Relaxed point defects in NaSiTaO5 (C2/c)

Each is one defect in a periodic cell, named by the atoms that it adds and removes. Nearby atoms may have rearranged, and its site needn't be the most stable one. Unless it was free, the lattice is the bulk crystal's, which may come from another functional.

O in place of one Si atom (Na10O51Si9Ta10, charge -3, atomic moments summing to 0.9 μB), loosely relaxed in r2SCAN:
80
Lattice="6.5435 4.3263 -6.6514 7.0481 4.3263 6.6099 10.1937 -4.3263 -0.0311" pbc="T T T"
Na 9.208 2.875 -5.104
O 15.963 0.689 -5.017
Si 12.567 1.58 -5.044
O 11.52 2.535 -4.249
O 4.768 2.561 -4.13
O 9.969 4.899 -4.054
O 13.396 0.624 -4.015
Ta 15.195 0.064 -3.373
Ta 11.735 4.303 -3.352
O 13.518 3.74 -2.682
O 10.063 -0.521 -2.616
O 8.496 1.823 -2.574
O 6.771 3.851 -2.631
O 11.98 6.159 -2.594
O 15.413 1.859 -2.529
Na 14.48 5.802 -2.049
O 7.345 -0.687 -1.875
O 10.904 3.667 -1.779
Si 10.982 -1.522 -1.703
O 14.364 -0.587 -1.727
Na 4.087 1.471 -1.65
Si 7.541 2.788 -1.659
Si 14.382 2.801 -1.687
Si 21.16 2.751 -1.718
O 17.936 3.664 -1.611
Na 17.831 1.439 -1.479
Na 10.367 1.336 -0.999
O 6.461 1.858 -0.863
O 16.748 6.129 -0.886
O 9.916 6.167 -0.896
O 9.95 -2.46 -0.82
O 13.422 1.868 -0.761
O 15.23 3.83 -0.764
O 4.933 -0.576 -0.681
O 11.787 -0.526 -0.664
O 22.014 3.754 -0.735
O 8.423 3.683 -0.647
Ta 6.85 0.047 -0.039
Ta 13.603 0.029 -0.045
Ta 10.255 4.253 0.026
Ta 17.013 4.335 -0.045
O 8.597 0.366 0.185
O 12.014 5.109 0.475
O 15.459 0.525 0.551
O 1.799 0.606 0.624
O 18.798 4.86 0.63
O 7.039 -1.863 0.7
O 13.85 -1.827 0.716
O 17.207 2.498 0.725
O 10.803 2.711 0.754
O 13.904 6.93 0.832
Na 9.367 -1.413 1.338
O 6.061 0.597 1.642
Si 2.626 1.579 1.614
Si 16.181 1.558 1.586
Na 6.046 2.841 1.632
O 9.379 5.01 1.592
O 16.219 4.957 1.595
Si 12.816 5.962 1.568
O 12.999 0.589 1.675
Na 12.836 2.86 1.651
Na 19.563 2.877 1.781
O 10.468 0.631 2.015
O 11.799 -1.791 2.437
O 15.13 2.537 2.355
O 13.594 4.899 2.508
O 8.13 2.608 2.579
O 16.954 0.654 2.665
O 9.916 0.225 3.186
Ta 8.577 4.23 3.169
Ta 12.048 -0.02 3.311
Ta 15.345 4.322 3.261
O 13.835 -0.519 3.941
O 10.373 3.783 3.919
O 12.146 1.822 3.994
O 19.043 1.924 4.035
Si 11.19 2.806 4.913
Na 14.637 1.46 5.01
O 7.871 3.746 4.996
Ta 17.261 0.016 6.538

O in place of one Si atom (Na10O51Si9Ta10, charge -5, atomic moments summing to 0.9 μB), loosely relaxed in r2SCAN:
80
Lattice="6.5435 4.3263 -6.6514 7.0481 4.3263 6.6099 10.1937 -4.3263 -0.0311" pbc="T T T"
Na 9.275 2.912 -5.255
O 16.054 0.701 -5.009
Si 12.577 1.546 -5.018
O 10.012 4.818 -4.167
O 11.614 2.525 -4.148
O 4.783 2.678 -4.082
O 13.405 0.535 -4.048
Ta 8.331 0.077 -3.355
O 14.942 2.406 -3.381
Ta 15.252 0.29 -3.319
Ta 11.741 4.323 -3.26
O 6.806 3.798 -2.69
O 11.88 6.221 -2.681
O 12.027 -2.391 -2.566
O 10.094 -0.508 -2.643
O 8.575 1.847 -2.468
O 13.421 3.957 -2.425
Na 4.187 1.528 -1.88
O 7.44 -0.632 -1.824
O 15.813 1.565 -1.803
Si 14.479 2.817 -1.778
Si 10.983 -1.522 -1.719
O 14.349 -0.574 -1.747
Si 21.157 2.842 -1.745
O 10.81 3.733 -1.743
Na 18.048 1.526 -1.62
Si 7.566 2.838 -1.632
O 17.926 3.76 -1.629
Na 10.339 1.335 -0.888
O 13.44 1.872 -0.885
O 9.961 6.245 -0.86
O 9.947 -2.458 -0.85
O 4.941 -0.416 -0.758
O 6.525 1.891 -0.806
O 15.268 3.843 -0.778
O 16.859 6.219 -0.803
O 11.763 -0.529 -0.662
O 22.06 3.758 -0.713
O 8.401 3.795 -0.63
Ta 13.599 0.065 -0.099
Ta 16.997 4.367 -0.092
Ta 6.866 0.044 -0.029
Ta 10.241 4.328 0.083
O 8.611 0.348 0.368
O 6.957 -1.893 0.632
O 1.821 0.681 0.566
O 12.001 5.147 0.6
O 13.88 -1.775 0.72
O 15.382 0.551 0.679
O 17.189 2.537 0.749
O 18.765 4.834 0.702
O 10.755 2.756 0.775
O 13.936 6.963 0.877
Na 9.744 -1.37 1.325
O 12.818 0.681 1.561
Si 2.68 1.587 1.602
Si 16.156 1.631 1.624
Na 12.846 2.961 1.557
O 16.193 5.023 1.603
O 9.368 5.09 1.632
O 6.135 0.565 1.69
Na 5.852 2.858 1.691
Si 12.816 6.061 1.651
Na 19.604 2.914 1.797
O 7.982 2.808 2.343
O 15.084 2.626 2.35
O 11.926 -1.826 2.513
O 13.593 4.999 2.613
O 10.288 0.335 2.743
Na 8.226 0.75 2.717
O 16.933 0.806 2.763
Ta 11.984 0.097 3.237
Ta 8.532 4.275 3.192
O 10.343 3.749 3.868
O 13.896 -0.395 3.963
O 12.258 1.918 4.043
Si 11.23 2.862 4.896
Na 14.608 1.503 5.017
O 7.889 3.73 4.979
Ta 7.099 4.329 6.558

Na in place of one O atom (Na11O49Si10Ta10, charge +1), loosely relaxed in r2SCAN:
80
Lattice="6.5435 4.3263 -6.6514 7.0481 4.3263 6.6099 10.1937 -4.3263 -0.0311" pbc="T T T"
O 15.935 0.628 -5.066
Si 12.552 1.562 -5.004
Na 9.16 2.811 -5.018
O 4.687 2.515 -4.128
O 11.548 2.51 -4.131
O 13.374 0.561 -4.028
O 10.048 4.942 -3.997
Ta 15.173 0.032 -3.374
Ta 8.374 -0.012 -3.317
Ta 11.838 4.336 -3.329
O 6.771 3.733 -2.755
O 10.168 -0.566 -2.735
O 15.506 1.863 -2.708
O 13.651 3.815 -2.716
O 8.633 1.824 -2.604
O 12.066 6.183 -2.573
Na 17.869 1.452 -1.945
Na 14.432 5.865 -1.905
Na 10.997 1.499 -1.775
Si 21.226 2.802 -1.757
O 17.757 3.689 -1.765
Si 11.029 -1.518 -1.707
O 7.562 -0.629 -1.707
O 14.431 -0.547 -1.691
Si 7.594 2.77 -1.741
Si 14.662 2.907 -1.736
O 11.061 3.723 -1.675
Na 4.167 1.523 -1.582
O 6.599 1.818 -0.859
O 10.045 -2.46 -0.807
O 11.836 -0.449 -0.774
O 13.604 1.91 -0.846
O 8.426 3.799 -0.786
O 22.042 3.822 -0.795
O 16.706 6.125 -0.824
O 10.025 6.18 -0.842
O 4.96 -0.549 -0.619
Ta 13.609 0.094 -0.056
Ta 17.032 4.275 -0.101
Ta 10.169 4.353 -0.072
Ta 0.033 0.017 0.01
Ta 6.777 0.007 -0.02
O 8.571 0.526 0.641
O 6.999 -1.848 0.729
O 13.799 -1.782 0.709
O 1.821 0.525 0.699
O 15.386 0.476 0.718
O 10.359 2.514 0.723
O 17.133 2.47 0.683
O 11.991 4.831 0.681
O 18.719 4.875 0.653
Na 13.925 3.458 0.769
O 13.787 6.826 0.757
O 15.962 4.802 1.441
Na 9.444 -1.465 1.594
O 6.037 0.637 1.629
O 12.787 0.788 1.606
Si 16.199 1.52 1.646
Si 2.657 1.565 1.636
Si 9.371 1.555 1.607
O 9.431 4.949 1.619
Si 12.771 5.908 1.649
Na 5.973 2.862 1.723
Na 19.646 2.859 1.69
Na 11.957 3.054 2.307
O 11.815 -1.797 2.45
O 8.378 2.514 2.493
O 15.174 2.472 2.49
O 10.259 0.617 2.605
O 17.074 0.6 2.65
O 13.582 4.882 2.645
Ta 12.056 0.018 3.227
Ta 8.646 4.35 3.301
O 13.822 -0.56 3.896
O 10.457 3.725 3.93
O 19.107 1.858 4.049
O 12.253 1.797 4.185
Na 14.611 1.471 4.979
Si 11.21 2.753 5.016
O 7.912 3.729 4.959

Na in place of one O atom (Na11O49Si10Ta10, charge +3), loosely relaxed in r2SCAN:
80
Lattice="6.5435 4.3263 -6.6514 7.0481 4.3263 6.6099 10.1937 -4.3263 -0.0311" pbc="T T T"
O 15.811 0.617 -5.058
Na 9.078 2.819 -5.075
Si 12.628 1.742 -4.924
O 11.428 2.613 -4.287
O 4.746 2.515 -4.067
O 9.927 4.943 -3.997
O 13.447 1.146 -3.604
Ta 11.662 4.396 -3.385
Ta 15.449 -0.045 -3.308
O 10.195 -0.591 -2.784
O 13.563 3.726 -2.777
O 6.969 3.769 -2.762
O 8.705 1.798 -2.611
O 11.994 6.19 -2.607
O 15.544 1.803 -2.501
Si 13.976 2.225 -2.384
Na 14.392 5.782 -2.183
Si 10.993 -1.565 -1.728
O 7.618 -0.619 -1.717
O 14.41 -0.556 -1.739
Na 4.143 1.508 -1.656
Si 7.729 2.75 -1.713
Si 21.165 2.791 -1.747
O 11.055 3.714 -1.695
O 17.629 3.808 -1.657
Na 17.765 1.54 -1.564
Na 10.818 1.455 -1.446
O 9.964 -2.501 -0.866
O 13.346 1.812 -0.947
O 6.636 1.871 -0.886
O 21.997 3.79 -0.782
O 9.99 6.165 -0.817
O 11.794 -0.553 -0.73
O 5.052 -0.429 -0.727
O 8.483 3.775 -0.718
O 16.985 6.188 -0.582
Ta 13.57 -0.008 -0.029
Ta 6.81 0.091 -0.031
Ta 10.229 4.365 -0.043
Ta 17.404 4.384 0.129
Na 14.033 3.532 0.41
O 15.351 0.545 0.624
O 8.637 0.584 0.564
O 7.045 -1.775 0.724
O 13.773 -1.81 0.743
O 1.722 0.578 0.684
O 17.176 2.493 0.669
O 12.05 4.858 0.653
O 10.438 2.525 0.753
O 13.81 6.861 0.79
O 19.086 4.733 0.928
O 15.999 4.769 1.345
Na 9.533 -1.447 1.399
Si 12.738 -2.74 1.614
O 6.051 0.66 1.631
O 12.759 0.708 1.61
Si 16.196 1.536 1.595
Si 9.399 1.584 1.593
Na 5.998 2.893 1.64
Si 12.812 5.909 1.649
O 9.487 4.931 1.656
Na 19.738 2.788 1.949
Na 12.129 3.023 2.269
O 8.349 2.521 2.432
O 15.156 2.49 2.417
O 11.728 -1.776 2.471
O 10.211 0.635 2.64
O 17.063 0.591 2.585
O 13.634 4.894 2.628
Ta 11.988 0.024 3.26
Ta 8.623 4.314 3.287
Ta 15.426 4.276 3.279
O 13.727 -0.576 3.945
O 10.401 3.654 3.956
O 19.089 1.811 4.051
O 12.278 1.808 4.174
O 7.852 3.665 4.948
Na 14.608 1.47 4.965
Si 11.285 2.793 5.024
Ta 17.221 -0.007 6.537

Na in place of one O atom (Na11O49Si10Ta10, charge -1), loosely relaxed in r2SCAN:
80
Lattice="6.5435 4.3263 -6.6514 7.0481 4.3263 6.6099 10.1937 -4.3263 -0.0311" pbc="T T T"
O 15.933 0.618 -5.067
Si 12.508 1.537 -5.034
Na 9.211 2.806 -4.989
O 4.663 2.515 -4.153
O 11.555 2.509 -4.111
O 13.336 0.545 -4.037
O 10.048 4.956 -3.973
Ta 15.129 0.023 -3.378
Ta 8.389 0.002 -3.337
Ta 11.87 4.335 -3.339
O 6.748 3.725 -2.755
O 10.2 -0.6 -2.749
O 15.502 1.861 -2.738
O 13.679 3.831 -2.662
O 8.617 1.84 -2.578
O 12.092 -2.476 -2.512
O 12.099 6.172 -2.545
Na 17.861 1.451 -1.983
Na 14.435 5.881 -1.912
Na 10.994 1.49 -1.833
Si 21.239 2.803 -1.771
O 17.861 3.679 -1.773
Si 11.042 -1.512 -1.693
O 7.595 -0.633 -1.662
O 14.413 -0.543 -1.695
Si 7.562 2.769 -1.726
Si 14.719 2.918 -1.726
O 11.039 3.715 -1.677
Na 4.165 1.523 -1.519
O 6.563 1.813 -0.854
O 16.647 6.101 -0.914
O 10.027 6.187 -0.859
O 10.065 -2.457 -0.782
O 11.824 -0.43 -0.758
O 13.669 1.924 -0.824
O 8.383 3.805 -0.764
O 22.031 3.826 -0.788
O 4.915 -0.584 -0.576
Ta 16.892 4.241 -0.171
Ta 10.16 4.348 -0.09
Ta 0.041 0.013 0.01
Ta 6.781 -0.023 -0.036
Ta 13.608 0.112 -0.02
O 8.58 0.54 0.647
O 18.694 4.901 0.604
O 13.805 -1.793 0.7
O 15.416 0.438 0.737
O 1.845 0.502 0.702
O 10.354 2.528 0.742
O 17.104 2.458 0.669
O 11.992 4.832 0.669
O 6.997 -1.853 0.755
Na 13.92 3.482 0.778
O 13.786 6.819 0.762
Na 19.587 2.892 1.543
O 16.029 4.839 1.517
Na 9.441 -1.464 1.599
O 12.789 0.812 1.581
Si 2.665 1.559 1.637
Si 9.368 1.56 1.623
O 9.421 4.971 1.614
Si 12.76 5.904 1.649
O 6.055 0.632 1.651
Si 16.191 1.52 1.655
Na 5.984 2.852 1.751
Na 11.977 3.037 2.303
O 11.81 -1.806 2.425
O 8.375 2.532 2.501
O 15.152 2.468 2.485
O 10.243 0.629 2.633
O 17.074 0.631 2.682
O 13.553 4.885 2.658
Ta 12.06 0.001 3.259
Ta 8.667 4.376 3.301
O 13.899 -0.574 3.825
O 10.481 3.739 3.919
O 12.271 1.814 4.18
Na 14.599 1.471 4.947
Si 11.202 2.739 5.008
O 7.908 3.738 4.959

Na in place of one O atom (Na11O49Si10Ta10, charge +2, atomic moments summing to 0.5 μB), loosely relaxed in r2SCAN:
80
Lattice="6.5435 4.3263 -6.6514 7.0481 4.3263 6.6099 10.1937 -4.3263 -0.0311" pbc="T T T"
O 15.926 0.614 -5.061
Na 9.079 2.817 -5.028
Si 12.645 1.609 -4.949
O 4.716 2.494 -4.127
O 11.558 2.52 -4.149
O 9.981 4.916 -4.003
O 13.413 0.606 -3.942
Ta 15.219 -0.028 -3.377
Ta 11.742 4.368 -3.371
Ta 8.38 -0.018 -3.309
O 13.638 3.828 -2.773
O 10.181 -0.556 -2.743
O 15.524 1.844 -2.678
O 6.806 3.744 -2.745
O 8.644 1.822 -2.61
O 12.013 6.191 -2.6
Na 14.436 5.851 -1.96
Si 14.439 2.739 -1.892
Na 17.824 1.486 -1.836
Si 11.015 -1.529 -1.715
O 7.569 -0.627 -1.714
O 14.436 -0.564 -1.679
Na 10.99 1.495 -1.712
Si 7.621 2.768 -1.732
Si 21.191 2.8 -1.749
O 11.069 3.73 -1.688
O 17.635 3.737 -1.742
Na 4.162 1.497 -1.581
O 6.606 1.828 -0.862
O 13.473 1.879 -0.894
O 10.009 -2.472 -0.838
O 8.443 3.788 -0.765
O 22.022 3.809 -0.79
O 10.003 6.176 -0.828
O 11.825 -0.494 -0.749
O 16.756 6.143 -0.746
O 4.996 -0.545 -0.621
Ta 10.186 4.352 -0.067
Ta 10.2 -4.31 -0.049
Ta 6.796 0.032 -0.016
Ta 13.595 0.02 -0.032
Ta 17.234 4.354 0.01
O 8.588 0.555 0.612
O 13.792 -1.795 0.744
O 1.792 0.549 0.67
O 15.368 0.532 0.671
O 10.392 2.518 0.728
O 17.155 2.497 0.672
Na 13.935 3.42 0.732
O 12.021 4.831 0.652
O 18.898 4.864 0.67
O 13.807 6.831 0.746
O 7.071 -1.805 0.776
O 16.001 4.798 1.416
Na 9.452 -1.462 1.558
O 6.021 0.654 1.621
O 12.779 0.756 1.615
Si 16.209 1.538 1.62
Si 2.597 1.566 1.643
Si 9.381 1.571 1.595
O 9.475 4.944 1.635
Si 12.8 5.896 1.622
Na 6.026 2.883 1.68
Na 19.696 2.846 1.778
Na 11.968 3.086 2.329
O 11.777 -1.797 2.469
O 8.377 2.523 2.474
O 15.188 2.484 2.473
O 10.236 0.624 2.609
O 17.079 0.595 2.603
O 13.612 4.874 2.615
Ta 12.014 0.026 3.238
Ta 8.642 4.346 3.292
O 13.759 -0.559 3.937
O 19.098 1.852 4.041
O 10.443 3.724 3.961
O 12.24 1.796 4.19
Na 14.617 1.47 4.945
O 7.886 3.716 4.944
Si 11.221 2.765 5.033

Na in place of one Ta atom (Na11O50Si10Ta9, charge -4), loosely relaxed in r2SCAN:
80
Lattice="6.5435 4.3263 -6.6514 7.0481 4.3263 6.6099 10.1937 -4.3263 -0.0311" pbc="T T T"
Na 9.008 2.954 -5.338
Si 12.56 1.54 -4.986
O 16.039 0.798 -4.805
O 4.815 2.495 -4.137
O 11.565 2.491 -4.12
O 13.366 0.526 -4.016
O 10.004 4.914 -3.999
Ta 15.234 0.021 -3.452
Ta 11.736 4.336 -3.306
O 10.2 -0.442 -2.712
O 6.761 3.785 -2.562
O 13.551 3.814 -2.625
O 8.541 1.804 -2.509
O 11.942 6.138 -2.492
O 15.373 1.807 -2.422
Si 10.912 -1.53 -1.679
O 7.564 -0.654 -1.691
O 14.348 -0.674 -1.662
Na 11.007 1.463 -1.681
Na 17.709 1.475 -1.712
Si 21.072 2.739 -1.652
Si 14.362 2.791 -1.652
O 10.954 3.656 -1.713
O 17.744 3.74 -1.731
Si 7.542 2.74 -1.623
Na 3.809 1.41 -1.307
Na 14.048 5.803 -1.289
O 9.786 5.999 -0.98
O 9.803 -2.292 -0.88
O 16.765 6.177 -0.854
O 6.515 1.79 -0.779
O 13.294 1.879 -0.807
O 5.014 -0.586 -0.677
O 11.821 -0.555 -0.68
O 8.379 3.657 -0.586
O 15.177 3.778 -0.634
O 21.629 3.621 -0.478
Ta 13.63 0.014 -0.098
Ta 16.985 4.36 -0.061
Na 0.003 0.001 -0.001
Ta 6.803 -0.033 -0.016
Ta 10.159 4.312 0.017
O 2.161 0.706 0.402
O 15.409 0.672 0.507
O 8.611 0.547 0.559
O 11.967 4.883 0.602
O 18.774 4.913 0.601
O 10.494 2.448 0.729
O 17.274 2.537 0.704
O 7.023 -1.85 0.777
O 13.985 6.62 0.804
O 14.002 -1.67 0.904
Na 9.74 -1.476 1.214
Na 19.974 2.915 1.237
Si 16.246 1.586 1.547
O 12.835 0.671 1.634
Si 9.426 1.536 1.575
Si 2.716 1.589 1.576
Na 6.081 2.853 1.627
Na 12.781 2.865 1.602
O 9.442 4.999 1.584
O 16.224 4.981 1.614
Si 12.875 5.858 1.603
O 6.043 0.588 1.655
O 8.415 2.52 2.344
O 11.846 -1.81 2.414
O 15.247 2.522 2.433
O 10.239 0.514 2.548
O 17.026 0.54 2.484
O 13.588 4.769 2.635
Ta 12.052 -0.008 3.231
Ta 15.418 4.327 3.266
Ta 8.554 4.306 3.376
O 13.784 -0.586 3.923
O 10.422 3.802 3.939
O 12.224 1.837 4.042
O 18.971 1.832 4.059
O 7.749 3.529 4.731
Si 11.228 2.788 4.91
Na 14.781 1.372 5.261

Na in place of one Ta atom (Na11O50Si10Ta9, charge -3, atomic moments summing to 0.8 μB), loosely relaxed in r2SCAN:
80
Lattice="6.5435 4.3263 -6.6514 7.0481 4.3263 6.6099 10.1937 -4.3263 -0.0311" pbc="T T T"
Na 9.027 2.965 -5.317
Si 12.562 1.534 -4.992
O 16.036 0.793 -4.825
O 4.793 2.502 -4.149
O 11.56 2.485 -4.129
O 13.365 0.525 -4.014
O 9.994 4.887 -4.046
Ta 15.233 0.036 -3.455
Ta 8.37 0.001 -3.343
Ta 11.729 4.315 -3.315
O 10.205 -0.458 -2.715
O 6.76 3.775 -2.586
O 13.54 3.801 -2.635
O 8.546 1.8 -2.51
O 11.933 6.129 -2.514
O 15.374 1.811 -2.432
Si 10.972 -1.504 -1.695
O 7.585 -0.671 -1.689
O 14.361 -0.667 -1.662
Na 10.998 1.471 -1.654
Na 17.704 1.472 -1.695
Si 21.079 2.718 -1.661
Si 14.362 2.793 -1.656
O 10.934 3.667 -1.721
O 17.74 3.741 -1.728
Si 7.536 2.736 -1.636
Na 3.852 1.423 -1.34
Na 14.074 5.786 -1.345
O 9.787 6.006 -0.971
O 9.828 -2.26 -0.875
O 6.513 1.781 -0.794
O 13.304 1.881 -0.798
O 16.761 6.184 -0.848
O 5.011 -0.577 -0.673
O 11.839 -0.537 -0.683
O 8.357 3.661 -0.59
O 15.176 3.788 -0.647
O 21.688 3.581 -0.476
Ta 13.66 0.025 -0.092
Ta 16.987 4.359 -0.067
Ta 6.801 -0.032 -0.01
Ta 10.129 4.302 0.014
O 2.098 0.747 0.399
O 15.431 0.667 0.513
O 8.612 0.539 0.571
O 11.949 4.865 0.606
O 18.777 4.905 0.596
O 10.484 2.446 0.72
O 17.276 2.547 0.718
O 7.027 -1.857 0.771
O 13.961 6.586 0.799
O 14.001 -1.679 0.894
Na 9.712 -1.459 1.272
Na 19.934 2.904 1.265
O 12.854 0.661 1.644
Si 9.427 1.534 1.579
Si 2.708 1.61 1.584
Si 16.253 1.592 1.559
Na 6.087 2.857 1.617
Na 12.789 2.857 1.579
O 9.428 4.994 1.585
O 16.203 4.997 1.613
Si 12.818 5.831 1.618
O 6.048 0.587 1.651
O 11.854 -1.801 2.438
O 8.414 2.516 2.355
O 15.243 2.527 2.433
O 17.028 0.552 2.509
O 10.249 0.527 2.558
O 13.583 4.785 2.639
Ta 12.059 0.012 3.237
Ta 8.555 4.29 3.378
O 10.423 3.802 3.937
O 13.794 -0.56 3.967
O 12.228 1.843 4.052
O 18.995 1.825 4.071
O 7.752 3.533 4.748
Si 11.226 2.793 4.915
Na 14.762 1.359 5.239
Na 7.048 4.325 6.608

Ta in place of one O atom (Na10O49Si10Ta11, charge +1), relaxed in r2SCAN:
80
Lattice="6.5435 4.3263 -6.6514 7.0481 4.3263 6.6099 10.1937 -4.3263 -0.0311" pbc="T T T"
Na 9.344 2.836 -5.177
O 15.98 0.569 -5.032
Si 12.488 1.546 -5.031
O 13.357 0.562 -4.061
O 4.663 2.503 -4.122
O 11.515 2.505 -4.123
O 10.027 4.906 -4.004
Ta 15.116 0.056 -3.351
Ta 11.812 4.317 -3.335
Ta 8.404 -0.006 -3.211
O 10.145 -0.621 -2.656
O 6.717 3.746 -2.686
O 13.608 3.763 -2.727
O 15.391 1.853 -2.591
O 12.041 6.178 -2.586
O 8.588 1.803 -2.507
Na 14.519 5.858 -2.067
O 17.576 3.642 -1.864
Na 17.771 1.442 -1.759
O 7.522 -0.714 -1.7
O 14.335 -0.529 -1.696
Na 11.004 1.492 -1.661
Si 7.539 2.779 -1.686
Si 21.222 2.781 -1.739
O 11.031 3.713 -1.681
Si 11.05 -1.542 -1.635
Na 4.159 1.523 -1.613
Si 14.547 2.917 -1.641
O 16.674 6.183 -0.876
O 6.54 1.815 -0.836
O 22.051 3.773 -0.751
O 10.036 6.16 -0.81
O 10.06 -2.49 -0.74
O 4.958 -0.544 -0.653
O 11.839 -0.459 -0.714
O 8.4 3.789 -0.729
O 13.533 2.046 -0.589
Ta 16.873 4.269 -0.182
Ta 10.163 4.328 -0.072
Ta 0.056 -0.016 0.005
Ta 6.747 0.001 0.001
Ta 13.642 0.076 0.024
O 8.559 0.544 0.599
O 15.489 0.499 0.586
O 12.091 4.789 0.609
O 18.691 4.934 0.585
O 1.851 0.506 0.663
O 10.379 2.492 0.69
O 17.432 2.458 0.677
Ta 14.454 4.004 0.657
O 13.837 6.705 0.75
O 6.987 -1.826 0.771
O 13.825 -1.786 0.751
Na 19.602 2.902 1.441
Si 16.324 1.584 1.475
Na 9.426 -1.482 1.579
O 6.019 0.645 1.635
Si 2.648 1.544 1.641
Si 9.367 1.561 1.575
O 16.087 4.906 1.596
O 9.514 4.96 1.634
O 12.823 0.7 1.651
Na 5.997 2.886 1.742
Si 12.726 5.905 1.663
O 15.184 2.591 2.166
Na 12.111 2.907 2.176
O 11.794 -1.834 2.435
O 8.379 2.539 2.445
O 10.243 0.613 2.561
O 17.08 0.658 2.597
O 13.581 4.838 2.61
Ta 12 -0.034 3.265
Ta 8.649 4.382 3.281
O 10.469 3.742 3.879
O 13.767 -0.575 3.976
O 19.108 1.839 4.103
O 12.231 1.773 4.162
O 7.888 3.719 4.932
Si 11.199 2.76 4.973
Na 14.37 1.391 5.249

Ta in place of one O atom (Na10O49Si10Ta11, charge +3), loosely relaxed in r2SCAN:
80
Lattice="6.5435 4.3263 -6.6514 7.0481 4.3263 6.6099 10.1937 -4.3263 -0.0311" pbc="T T T"
Ta 14.765 0.721 -6.045
Si 12.447 1.612 -5.05
Na 9.239 2.85 -4.7
O 13.49 0.503 -4.361
O 4.816 2.567 -4.2
O 11.516 2.485 -4.1
O 10.016 4.94 -3.931
Ta 15.238 -0.064 -3.257
Ta 11.811 4.354 -3.322
O 6.819 3.804 -2.663
O 13.596 3.759 -2.746
O 15.369 1.806 -2.618
O 12.011 6.163 -2.555
O 10.079 -0.637 -2.543
O 8.614 1.829 -2.55
Na 14.58 5.731 -2.056
O 14.168 -0.616 -1.813
Si 21.093 2.687 -1.761
O 7.554 -0.668 -1.684
Si 7.64 2.782 -1.662
Si 14.352 2.756 -1.721
O 11.023 3.694 -1.674
O 17.747 3.723 -1.725
Si 10.835 -1.605 -1.486
Na 10.889 1.445 -1.547
Na 17.79 1.492 -1.544
Na 3.973 1.451 -1.41
O 13.312 1.817 -0.884
O 9.868 6.085 -0.903
O 16.701 6.175 -0.888
O 6.555 1.859 -0.843
O 15.177 3.75 -0.727
O 9.783 -2.597 -0.564
O 5.023 -0.593 -0.621
O 21.909 3.529 -0.572
O 8.427 3.745 -0.637
O 11.704 -0.639 -0.512
Ta 6.804 0.081 -0.073
Ta 16.92 4.374 -0.08
Ta 13.535 0.037 -0.007
Ta 10.233 4.329 -0.03
O 15.372 0.595 0.496
O 18.759 4.975 0.5
O 8.608 0.574 0.607
O 12.015 4.941 0.587
O 1.99 0.596 0.676
O 17.239 2.529 0.672
O 7.139 -1.841 0.827
O 13.919 -1.773 0.786
O 10.468 2.513 0.764
O 13.987 6.797 0.875
Si 16.205 1.578 1.5
O 6.032 0.583 1.629
O 12.844 0.667 1.645
Si 9.421 1.582 1.599
Na 6.022 2.878 1.616
Na 12.788 2.893 1.58
Si 12.852 5.857 1.625
Si 2.722 1.638 1.72
O 16.268 4.945 1.654
O 9.457 5.003 1.661
Na 19.292 2.877 1.8
Na 9.558 -1.331 1.922
O 15.192 2.532 2.373
O 11.813 -1.783 2.475
O 17.024 0.598 2.508
O 8.393 2.525 2.455
O 10.236 0.63 2.646
O 13.622 4.857 2.638
Ta 8.6 4.35 3.234
Ta 11.998 0.044 3.318
Ta 15.411 4.315 3.272
O 13.816 -0.539 3.964
O 10.345 3.82 4.029
O 12.238 1.872 4.063
Na 14.619 1.516 4.284
O 18.866 1.723 4.282
O 7.618 3.594 4.808
Si 11.22 2.804 4.952
Ta 7.475 4.139 6.588

Ta in place of one O atom (Na10O49Si10Ta11, charge +5), loosely relaxed in r2SCAN:
80
Lattice="6.5435 4.3263 -6.6514 7.0481 4.3263 6.6099 10.1937 -4.3263 -0.0311" pbc="T T T"
O 15.918 0.646 -5.051
Na 9.15 2.818 -5.12
Si 12.59 1.598 -4.949
O 4.72 2.472 -4.114
O 11.525 2.513 -4.125
O 13.383 0.585 -3.97
O 9.962 4.889 -3.943
Ta 15.182 0.063 -3.388
Ta 11.733 4.344 -3.324
Ta 8.431 -0.009 -3.162
O 10.193 -0.616 -2.798
O 6.76 3.738 -2.759
O 13.627 3.826 -2.739
O 8.605 1.802 -2.581
O 15.487 1.874 -2.571
O 12.016 6.18 -2.591
Na 14.416 5.917 -2.062
Na 17.839 1.469 -1.983
Si 14.575 2.943 -1.79
O 17.61 3.697 -1.807
Si 11.077 -1.537 -1.715
O 7.588 -0.69 -1.723
O 14.393 -0.487 -1.668
Na 4.206 1.508 -1.686
Na 10.991 1.491 -1.654
Si 7.525 2.763 -1.733
Si 21.208 2.791 -1.729
O 11.09 3.704 -1.637
O 6.549 1.78 -0.898
O 10.063 -2.441 -0.814
O 11.847 -0.447 -0.773
O 8.36 3.791 -0.763
O 22.035 3.802 -0.766
O 10.08 6.135 -0.766
O 16.728 6.148 -0.75
O 4.988 -0.554 -0.611
O 13.705 2.19 -0.516
Ta 10.207 -4.28 -0.063
Ta 10.064 4.285 -0.113
Ta 17.196 4.339 -0.134
Ta 13.634 -0.131 0.035
Ta 6.734 0.037 0.064
O 8.549 0.552 0.601
O 17.068 2.497 0.573
O 12.403 4.669 0.578
O 15.417 0.372 0.694
O 1.792 0.508 0.694
O 10.365 2.476 0.652
Ta 14.162 3.676 0.713
O 18.808 4.866 0.675
O 13.788 -1.876 0.753
O 7.018 -1.818 0.766
O 13.842 6.852 0.766
O 15.762 4.727 1.25
Na 9.491 -1.43 1.472
Si 16.213 1.489 1.527
O 12.798 0.745 1.597
Si 9.358 1.564 1.577
Si 12.836 5.959 1.648
O 6.002 0.663 1.658
Si 2.571 1.507 1.687
Na 19.732 2.832 1.696
O 9.66 4.899 1.656
Na 6.044 2.876 1.879
O 14.997 2.526 2.154
Na 11.796 3.035 2.333
O 8.383 2.566 2.439
O 11.775 -1.799 2.459
O 13.662 4.801 2.544
O 10.246 0.644 2.587
O 17.116 0.736 2.611
Ta 12.038 0.04 3.196
Ta 8.675 4.377 3.296
O 13.733 -0.581 3.982
O 19.163 1.868 4.04
O 10.432 3.733 3.984
O 12.22 1.782 4.204
O 7.877 3.76 4.919
Si 11.208 2.769 5.04
Na 14.423 1.416 5.222
